Relaxed surfaces of GeTeSnS (R3m)

Miller indices refer to the conventional cell with roughly a = 4.1 Å, c = 20.9 Å. A slab's termination, or an adsorbate's site, needn't be the most stable one. Unless it was free, the lattice is the bulk crystal's, which may come from another functional.

A (10-14) slab (5 Ge, 5 S, 5 Sn and 5 Te atoms), relaxed in r2SCAN+rVV10 with the first 4 atoms held:
20
Lattice="4.1201 0 0 0 8.5844 0 0 0 26.503" pbc="T T F"
Sn 0 4.588 13.08
Ge 0 0.024 13.261
S 2.06 6.337 13.344
Te 2.06 1.927 13.423
Sn 0 0.305 7.33
S 2.06 1.944 7.538
Te 2.06 6.144 7.462
Ge 0 4.274 7.607
S 0 4.083 10.034
Sn 2.06 2.3 10.198
Ge 2.06 6.376 10.251
Te 0 8.3 10.314
Te 0 4.086 16.252
Sn 2.06 6.699 16.257
S 0 8.488 16.384
Ge 2.06 2.13 16.451
S 2.06 1.982 18.873
Sn 0 0.287 19.01
Ge 0 4.358 19.041
Te 2.06 6.172 19.294

A (11-20) slab (7 Ge, 7 S, 7 Sn and 7 Te atoms), relaxed in r2SCAN+rVV10:
28
Lattice="7.1363 0 0 2.3788 7.1454 0 0 0 26.6404" pbc="T T F"
Te 2.389 1.489 7.067
Sn 4.929 3.909 7.187
Ge 2.626 7.057 7.305
S 7.021 5.274 7.443
S 3.529 5.379 8.939
Ge 5.976 7.067 8.996
Te 5.927 1.591 9.077
Sn 8.37 3.766 9.092
Ge 7.145 0.161 11.318
Te 2.301 1.511 11.285
Sn 4.769 3.997 11.311
S 7.009 5.187 11.328
Te 5.82 1.672 13.32
Sn 8.294 3.845 13.32
S 3.52 5.349 13.32
Ge 5.866 7.121 13.32
Ge 7.145 0.161 15.322
Sn 4.769 3.997 15.329
S 7.009 5.187 15.312
Te 2.301 1.511 15.355
Sn 8.37 3.766 17.548
Te 5.927 1.591 17.564
Ge 5.976 7.067 17.645
S 3.529 5.379 17.702
S 7.021 5.274 19.197
Ge 2.626 7.057 19.335
Sn 4.929 3.909 19.453
Te 2.389 1.489 19.573

A (10-17) slab (7 Ge, 7 S, 7 Sn and 7 Te atoms), relaxed in r2SCAN+rVV10 with the first 12 atoms held:
28
Lattice="4.1201 0 0 -2.0601 10.9715 0 0 0 29.4964" pbc="T T F"
Te 2.06 4.743 11.788
Ge 0 2.867 12.147
S 2.06 0.704 12.842
Sn 2.06 9.92 13.061
Te 0 7.451 14.111
Ge 2.06 5.575 14.471
S 0 3.411 15.166
Sn 2.06 1.656 15.385
Te 2.06 10.158 16.435
Ge 0 8.283 16.794
S 2.06 6.119 17.49
Sn 0 4.363 17.709
Te -0.002 10.417 7.207
Ge 2.058 8.634 7.718
S 0 6.16 8.402
Sn 2.06 4.528 8.653
Te -0.002 2.005 9.506
Ge 2.057 0.183 9.845
S 2.061 8.874 10.177
Sn 0 7.227 10.753
Te 2.059 1.923 18.804
Ge -0.003 0.049 19.319
S 0.002 8.819 19.602
Sn 2.061 7.025 19.964
Te 0.001 4.749 21.105
Ge 2.059 2.932 21.366
S -0.001 0.169 21.832
Sn -0.001 9.523 22.155

A (1 0 -1 10) slab (7 Ge, 7 S, 7 Sn and 7 Te atoms), relaxed in r2SCAN+rVV10 with the first 12 atoms held:
28
Lattice="4.1201 0 0 0 13.8751 0 0 0 26.095" pbc="T T F"
S 0 8.815 10.815
Te 2.06 1.804 10.937
Sn 2.06 7.121 11.325
Ge 0 0.015 11.605
S 2.06 11.873 12.653
Te 0 4.863 12.774
Sn 0 10.179 13.163
Ge 2.06 3.074 13.442
S 0 1.057 14.49
Te 2.06 7.921 14.612
Sn 2.06 13.238 15
Ge 0 6.132 15.28
S 0 2.872 7.37
Te 2.06 9.696 7.411
Sn 2.06 1.304 7.805
Ge 0 8.101 8.316
S 2.06 5.807 9.082
Te 0 12.679 9.147
Sn 0 4.178 9.619
Ge 2.06 10.968 9.842
S 2.06 4.062 16.156
Te 0 10.934 16.328
Sn 0 2.366 16.775
Ge 2.06 9.139 17.062
S 0 6.804 17.95
Te 2.06 0.156 18.302
Sn 2.06 5.293 18.546
Ge 0 12.275 18.775
